Relaxed surfaces of Sn13Sr3Ru4 (Pm-3n)

Miller indices refer to the conventional cell with roughly a = 9.8 Å. A slab's termination, or an adsorbate's site, needn't be the most stable one. Unless it was free, the lattice is the bulk crystal's, which may come from another functional.

A (100) slab (16 Ru, 52 Sn and 12 Sr atoms), relaxed in r2SCAN with the first 40 atoms held:
80
Lattice="9.9084 0 0 0 9.9084 0 0 0 33.6796" pbc="T T F"
Sn 0 2.881 12.654
Sn 0 7.028 12.654
Sn 4.954 3.417 13.191
Sn 4.954 6.491 13.191
Sr 4.954 0 13.594
Ru 2.477 2.477 13.594
Ru 7.431 2.477 13.594
Ru 2.477 7.431 13.594
Ru 7.431 7.431 13.594
Sn 1.537 0 13.998
Sn 8.371 0 13.998
Sn 2.074 4.954 14.534
Sn 7.835 4.954 14.534
Sn 3.417 2.074 16.071
Sn 6.491 2.074 16.071
Sr 0 2.477 16.071
Sn 4.954 4.954 16.071
Sr 0 7.431 16.071
Sn 3.417 7.835 16.071
Sn 6.491 7.835 16.071
Sn 2.074 4.954 17.608
Sn 7.835 4.954 17.608
Sn 1.537 0 18.145
Sn 8.371 0 18.145
Sr 4.954 0 18.548
Ru 2.477 2.477 18.548
Ru 7.431 2.477 18.548
Ru 2.477 7.431 18.548
Ru 7.431 7.431 18.548
Sn 4.954 3.417 18.952
Sn 4.954 6.491 18.952
Sn 0 2.881 19.488
Sn 0 7.028 19.488
Sn 0 0 21.025
Sn 2.881 1.537 21.025
Sn 7.028 1.537 21.025
Sr 2.477 4.954 21.025
Sr 7.431 4.954 21.025
Sn 2.881 8.371 21.025
Sn 7.028 8.371 21.025
Sn 2.316 4.954 7.777
Sn 7.593 4.954 7.777
Sn 1.54 0 8.353
Sn 8.368 0 8.353
Sr 4.954 0 8.556
Sn 4.954 3.414 8.703
Sn 4.954 6.495 8.703
Ru 2.511 2.507 8.751
Ru 7.397 2.507 8.751
Ru 2.511 7.402 8.751
Ru 7.397 7.402 8.751
Sn 0 2.855 9.445
Sn 0 7.053 9.445
Sn 0 0 11.119
Sn 2.928 1.553 11.137
Sn 6.98 1.553 11.137
Sr 2.482 4.954 11.139
Sr 7.427 4.954 11.139
Sn 2.928 8.355 11.137
Sn 6.98 8.355 11.137
Sn 0 2.888 22.49
Sn 0 7.02 22.49
Sn 4.954 3.43 23.348
Sn 4.954 6.478 23.348
Ru 2.434 2.512 23.473
Ru 7.474 2.512 23.473
Ru 2.434 7.396 23.473
Ru 7.474 7.396 23.473
Sr 4.954 0 23.561
Sn 1.524 0 23.848
Sn 8.385 0 23.848
Sn 1.8 4.954 24.363
Sn 8.109 4.954 24.363
Sr 0 2.416 25.842
Sr 0 7.492 25.842
Sn 3.432 2.351 25.992
Sn 6.476 2.351 25.992
Sn 3.432 7.557 25.992
Sn 6.476 7.557 25.992
Sn 4.954 4.954 26.179

A (100) slab (16 Ru, 52 Sn and 12 Sr atoms), relaxed in r2SCAN with the first 44 atoms held:
80
Lattice="9.9084 0 0 0 9.9084 0 0 0 35.2168" pbc="T T F"
Sn 0 2.881 12.654
Sn 0 7.028 12.654
Sn 4.954 3.417 13.191
Sn 4.954 6.491 13.191
Sr 4.954 0 13.594
Ru 2.477 2.477 13.594
Ru 7.431 2.477 13.594
Ru 2.477 7.431 13.594
Ru 7.431 7.431 13.594
Sn 1.537 0 13.998
Sn 8.371 0 13.998
Sn 2.074 4.954 14.534
Sn 7.835 4.954 14.534
Sn 3.417 2.074 16.071
Sn 6.491 2.074 16.071
Sr 0 2.477 16.071
Sn 4.954 4.954 16.071
Sr 0 7.431 16.071
Sn 3.417 7.835 16.071
Sn 6.491 7.835 16.071
Sn 2.074 4.954 17.608
Sn 7.835 4.954 17.608
Sn 1.537 0 18.145
Sn 8.371 0 18.145
Sr 4.954 0 18.548
Ru 2.477 2.477 18.548
Ru 7.431 2.477 18.548
Ru 2.477 7.431 18.548
Ru 7.431 7.431 18.548
Sn 4.954 3.417 18.952
Sn 4.954 6.491 18.952
Sn 0 2.881 19.488
Sn 0 7.028 19.488
Sn 0 0 21.025
Sn 2.881 1.537 21.025
Sn 7.028 1.537 21.025
Sr 2.477 4.954 21.025
Sr 7.431 4.954 21.025
Sn 2.881 8.371 21.025
Sn 7.028 8.371 21.025
Sn 0 2.881 22.563
Sn 0 7.028 22.563
Sn 4.954 3.417 23.099
Sn 4.954 6.491 23.099
Sn 7.558 4.954 7.762
Sn 1.492 0 8.264
Sn 8.238 0 8.285
Sr 4.865 0 8.588
Ru 7.369 2.526 8.717
Ru 7.369 7.382 8.717
Ru 2.546 2.35 8.844
Sn 4.91 3.41 8.768
Sn 4.91 6.499 8.768
Ru 2.546 7.558 8.844
Sn 9.9 2.74 9.405
Sn 9.9 7.168 9.405
Sr 2.433 4.954 10.937
Sn 9.872 0 11.047
Sn 6.976 1.552 11.122
Sr 7.447 4.954 11.128
Sn 6.976 8.356 11.122
Sn 2.984 1.541 11.197
Sn 2.984 8.367 11.197
Ru 2.445 2.497 23.466
Ru 7.451 2.5 23.49
Ru 2.445 7.411 23.466
Ru 7.451 7.408 23.49
Sr 4.95 0 23.622
Sn 1.521 0 23.864
Sn 8.4 0 23.883
Sn 8.073 4.954 24.347
Sn 1.778 4.954 24.393
Sr 0.047 2.508 25.946
Sn 3.515 2.579 25.892
Sn 3.515 7.329 25.892
Sr 0.047 7.4 25.946
Sn 6.469 2.419 25.991
Sn 6.469 7.49 25.991
Sn 5.33 4.954 27.01
Sn 2.488 4.954 27.534

A (110) slab (16 Ru, 52 Sn and 12 Sr atoms), relaxed in r2SCAN with the first 34 atoms held:
80
Lattice="9.9084 0 0 0 14.0126 0 0 0 28.3256" pbc="T T F"
Sn 4.954 0 11.582
Ru 2.477 3.503 11.582
Ru 7.431 3.503 11.582
Sn 0 7.006 11.582
Ru 2.477 10.509 11.582
Ru 7.431 10.509 11.582
Sn 0 10.13 12.532
Sn 4.954 10.889 12.532
Sn 2.881 8.093 12.669
Sn 7.028 8.093 12.669
Sn 2.074 12.926 12.669
Sn 7.835 12.926 12.669
Sr 0 1.752 13.334
Sr 4.954 5.255 13.334
Sn 3.417 2.037 13.619
Sn 6.491 2.037 13.619
Sn 1.537 4.969 13.619
Sn 8.371 4.969 13.619
Sn 0 7.956 14.706
Sn 4.954 13.063 14.706
Ru 2.477 0 15.086
Ru 7.431 0 15.086
Ru 2.477 7.006 15.086
Ru 7.431 7.006 15.086
Sr 2.477 10.509 15.086
Sr 7.431 10.509 15.086
Sn 4.954 7.956 15.465
Sn 0 13.063 15.465
Sn 1.537 2.037 16.552
Sn 8.371 2.037 16.552
Sn 3.417 4.969 16.552
Sn 6.491 4.969 16.552
Sr 4.954 1.752 16.837
Sr 0 5.255 16.837
Sn 0 0.865 7.635
Sn 4.954 6.142 7.635
Sr 2.477 3.503 8.11
Sr 7.431 3.503 8.11
Ru 2.396 0.148 8.284
Ru 7.512 0.148 8.284
Ru 2.558 6.859 8.284
Ru 7.35 6.859 8.284
Sn 4.954 0.813 8.367
Sn 0 6.193 8.367
Sn 1.525 8.93 9.585
Sn 8.383 8.93 9.585
Sn 3.429 12.089 9.585
Sn 6.479 12.089 9.585
Sr 4.954 8.832 9.773
Sr 0 12.187 9.773
Sn 1.916 1.137 10.566
Sn 7.992 1.137 10.566
Sn 3.038 5.87 10.566
Sn 6.871 5.87 10.566
Sn 4.954 2.96 10.656
Sn 0 4.046 10.656
Sn 1.795 8.154 17.417
Sn 8.114 8.154 17.417
Sn 3.16 12.865 17.417
Sn 6.749 12.865 17.417
Sn 4.954 10.052 17.663
Sn 0 10.967 17.663
Sn 0 0.045 18.591
Sn 4.954 6.961 18.591
Ru 2.477 10.509 18.551
Ru 7.431 10.509 18.551
Ru 2.477 3.503 18.652
Ru 7.431 3.503 18.652
Sn 0 3.04 19.407
Sn 4.954 3.966 19.407
Sn 2.747 1.018 19.63
Sn 7.161 1.018 19.63
Sn 2.207 5.988 19.63
Sn 7.702 5.988 19.63
Sr 0 8.685 20.255
Sr 4.954 12.334 20.255
Sn 3.431 8.849 20.398
Sn 6.477 8.849 20.398
Sn 1.523 12.17 20.398
Sn 8.385 12.17 20.398

A (210) slab (24 Ru, 78 Sn and 18 Sr atoms), relaxed in r2SCAN with the first 48 atoms held:
120
Lattice="9.9084 0 0 0 22.1559 0 0 0 29.2943" pbc="T T F"
Sn 4.954 7.814 11.958
Sn 4.954 11.078 12.044
Sn 4.954 14.342 12.131
Sn 0 15.061 12.371
Sn 2.074 9.703 12.732
Sn 7.835 9.703 12.732
Sn 2.881 17.037 12.885
Sn 7.028 17.037 12.885
Sn 1.537 20.301 12.972
Sn 8.371 20.301 12.972
Sn 0 4.344 13.093
Ru 2.477 3.323 13.152
Ru 7.431 3.323 13.152
Ru 2.477 14.401 13.152
Ru 7.431 14.401 13.152
Sr 4.954 19.94 13.152
Sn 4.954 4.105 13.812
Sn 3.417 0.927 13.899
Sn 6.491 0.927 13.899
Sr 0 1.108 14.26
Sr 2.477 6.647 14.26
Sr 7.431 6.647 14.26
Sr 0 12.186 14.26
Sn 0 17.725 14.26
Sn 3.417 12.366 14.621
Sn 6.491 12.366 14.621
Sn 4.954 9.189 14.708
Sn 0 8.949 15.427
Ru 2.477 9.97 15.368
Ru 7.431 9.97 15.368
Sr 4.954 15.509 15.368
Ru 2.477 21.048 15.368
Ru 7.431 21.048 15.368
Sn 1.537 15.148 15.548
Sn 8.371 15.148 15.548
Sn 2.881 18.412 15.635
Sn 7.028 18.412 15.635
Sn 2.074 3.591 15.788
Sn 7.835 3.591 15.788
Sn 0 20.388 16.149
Sn 4.954 21.107 16.389
Sn 4.954 2.216 16.476
Sn 4.954 5.48 16.562
Sn 0 6.199 16.802
Sn 2.074 0.841 17.163
Sn 7.835 0.841 17.163
Sn 2.881 8.175 17.316
Sn 7.028 8.175 17.316
Sn 4.954 0.837 7.921
Sn 0 1.612 8.131
Sn 2.845 3.741 8.503
Sn 7.063 3.741 8.503
Sn 0 13.118 8.592
Sn 1.526 6.596 8.723
Sr 4.954 6.621 8.744
Sn 8.382 6.596 8.723
Ru 2.484 1.156 8.802
Ru 7.424 1.156 8.802
Ru 2.409 12.251 8.955
Ru 7.499 12.251 8.955
Sn 4.954 12.875 9.285
Sn 3.432 9.867 9.547
Sn 6.477 9.867 9.547
Sr 0 9.891 9.767
Sr 2.487 15.467 9.819
Sr 7.421 15.467 9.819
Sr 0 20.911 9.844
Sn 0 4.266 9.885
Sn 3.405 21.06 9.89
Sn 6.503 21.06 9.89
Sn 4.954 18.13 10.293
Ru 2.487 7.75 10.933
Ru 7.421 7.75 10.933
Sn 0 17.784 10.911
Sr 4.954 2.194 11.001
Ru 2.5 18.846 10.991
Ru 7.408 18.846 10.991
Sn 1.583 1.77 11.175
Sn 8.326 1.77 11.175
Sn 3.107 5.144 11.279
Sn 6.801 5.144 11.279
Sn 1.954 12.464 11.441
Sn 7.954 12.464 11.441
Sn 0 7.051 11.687
Sn 1.566 11.585 17.334
Sn 8.342 11.585 17.334
Sn 0 17.662 17.48
Ru 2.48 5.542 17.593
Ru 7.428 5.542 17.593
Sr 4.954 11.049 17.555
Ru 2.498 16.648 17.569
Ru 7.41 16.648 17.569
Sn 4.954 17.636 18.045
Sn 3.418 14.284 18.485
Sn 6.491 14.284 18.485
Sn 0 8.966 18.684
Sr 0 14.488 18.702
Sr 0 3.401 18.782
Sr 2.48 20.033 18.783
Sr 7.428 20.033 18.783
Sn 3.437 3.461 19.023
Sn 6.471 3.461 19.023
Sn 4.954 0.535 19.411
Ru 2.407 1.086 19.649
Ru 7.502 1.086 19.649
Sr 4.954 6.64 19.769
Ru 2.484 12.081 19.8
Ru 7.425 12.081 19.8
Sn 1.512 6.624 19.863
Sn 8.396 6.624 19.863
Sn 0 0.196 19.992
Sn 2.878 9.475 20.057
Sn 7.03 9.475 20.057
Sn 2.392 16.783 20.24
Sn 7.516 16.783 20.24
Sn 0 11.479 20.331
Sn 4.954 12.373 20.699
Sn 4.954 15.509 21.085
Sn 2.339 14.011 21.645
Sn 7.57 14.011 21.645

A (211) slab (24 Ru, 78 Sn and 18 Sr atoms), relaxed in r2SCAN with the first 44 atoms held:
120
Lattice="14.0126 0 0 0 17.1619 0 0 0 27.0724" pbc="T T F"
Sr 8.758 7.151 11.282
Sr 5.255 15.732 11.282
Sn 3.124 6.496 11.745
Sn 10.889 15.077 11.745
Sn 2.037 3.17 12.214
Sn 11.976 11.751 12.214
Ru 0 1.43 12.294
Ru 7.006 1.43 12.294
Sr 10.509 1.43 12.294
Sn 0 5.721 12.294
Ru 0 10.011 12.294
Sr 3.503 10.011 12.294
Ru 7.006 10.011 12.294
Sn 0 14.302 12.294
Sn 11.976 8.271 12.373
Sn 2.037 16.852 12.373
Sn 10.889 4.945 12.842
Sn 3.124 13.526 12.842
Sr 5.255 4.29 13.305
Sr 8.758 12.871 13.305
Sn 5.919 7.805 13.359
Sn 8.093 16.386 13.359
Sn 4.969 0.776 13.907
Sn 9.043 9.357 13.907
Sn 1.087 8.271 14.018
Sn 12.926 16.852 14.018
Sn 13.063 3.17 14.097
Sn 0.95 11.751 14.097
Ru 3.503 7.151 14.316
Ru 10.509 7.151 14.316
Ru 3.503 15.732 14.316
Ru 10.509 15.732 14.316
Sn 7.956 2.551 14.535
Sn 6.056 11.132 14.535
Sn 8.093 6.03 14.614
Sn 5.919 14.611 14.614
Sn 2.037 4.945 14.725
Sn 11.976 13.526 14.725
Sr 1.752 1.43 15.327
Sn 12.926 6.496 15.273
Sr 12.261 10.011 15.327
Sn 1.087 15.077 15.273
Sn 10.13 0.776 15.79
Sn 3.882 9.357 15.79
Sn 4.332 3.289 7.935
Sn 9.681 11.87 7.935
Sn 7.262 2.777 7.962
Sn 6.751 11.358 7.962
Sn 5.081 0.398 8.167
Sn 8.932 8.979 8.167
Sr 3.613 7.201 8.342
Sr 10.4 15.782 8.342
Sn 8.935 5.307 8.432
Sn 5.077 13.888 8.432
Ru 0.085 7.104 8.518
Ru 7.142 7.164 8.503
Ru 6.871 15.745 8.503
Ru 13.928 15.685 8.518
Sn 10.233 2.14 8.749
Sn 3.779 10.721 8.749
Sr 1.741 1.332 9.27
Sr 12.271 9.913 9.27
Sn 1.126 4.913 9.359
Sn 12.886 13.494 9.359
Sn 11.976 6.436 9.786
Sn 2.036 15.017 9.786
Sn 5.975 5.275 9.89
Sn 8.038 13.856 9.89
Sn 7.93 0.371 10.061
Sn 6.082 8.951 10.061
Ru 3.532 4.283 10.306
Ru 10.52 4.276 10.263
Ru 3.492 12.857 10.263
Ru 10.48 12.864 10.306
Sn 1.06 8.358 10.494
Sn 12.953 16.938 10.494
Sn 12.969 3.246 10.587
Sn 1.043 11.827 10.587
Sn 4.787 1.962 10.853
Sn 9.225 10.543 10.853
Sn 8.076 3.527 11.072
Sn 5.936 12.108 11.072
Sn 4.815 5.915 16.286
Sn 9.197 14.496 16.286
Sn 7.124 0.067 16.364
Sn 4.919 2.53 16.352
Ru 6.965 4.273 16.356
Sr 10.417 4.254 16.358
Ru 13.949 4.288 16.442
Sn 6.889 8.648 16.364
Sn 9.093 11.111 16.352
Sr 3.596 12.835 16.358
Ru 0.063 12.869 16.442
Ru 7.048 12.854 16.356
Sn 10.419 7.672 16.992
Sn 3.594 16.253 16.992
Sr 1.726 7.206 17.372
Sr 12.286 15.787 17.372
Sn 12.859 2.125 17.56
Sn 1.153 10.706 17.56
Sn 1.993 3.658 17.908
Sn 12.019 12.239 17.908
Sn 7.706 6.285 17.992
Sn 6.306 14.866 17.992
Sn 8.034 2.494 18.107
Sn 5.978 11.075 18.107
Ru 10.409 1.405 18.213
Ru 3.344 1.484 18.204
Ru 3.603 9.986 18.213
Ru 10.668 10.065 18.204
Sn 12.703 5.885 18.252
Sn 1.309 14.466 18.252
Sn 1.064 0.264 18.583
Sn 12.949 8.845 18.583
Sn 4.865 7.778 18.769
Sn 9.148 16.359 18.769
Sn 5.668 0.668 19.005
Sn 8.345 9.249 19.005
Sr 5.14 4.249 19.251
Sr 8.873 12.83 19.251
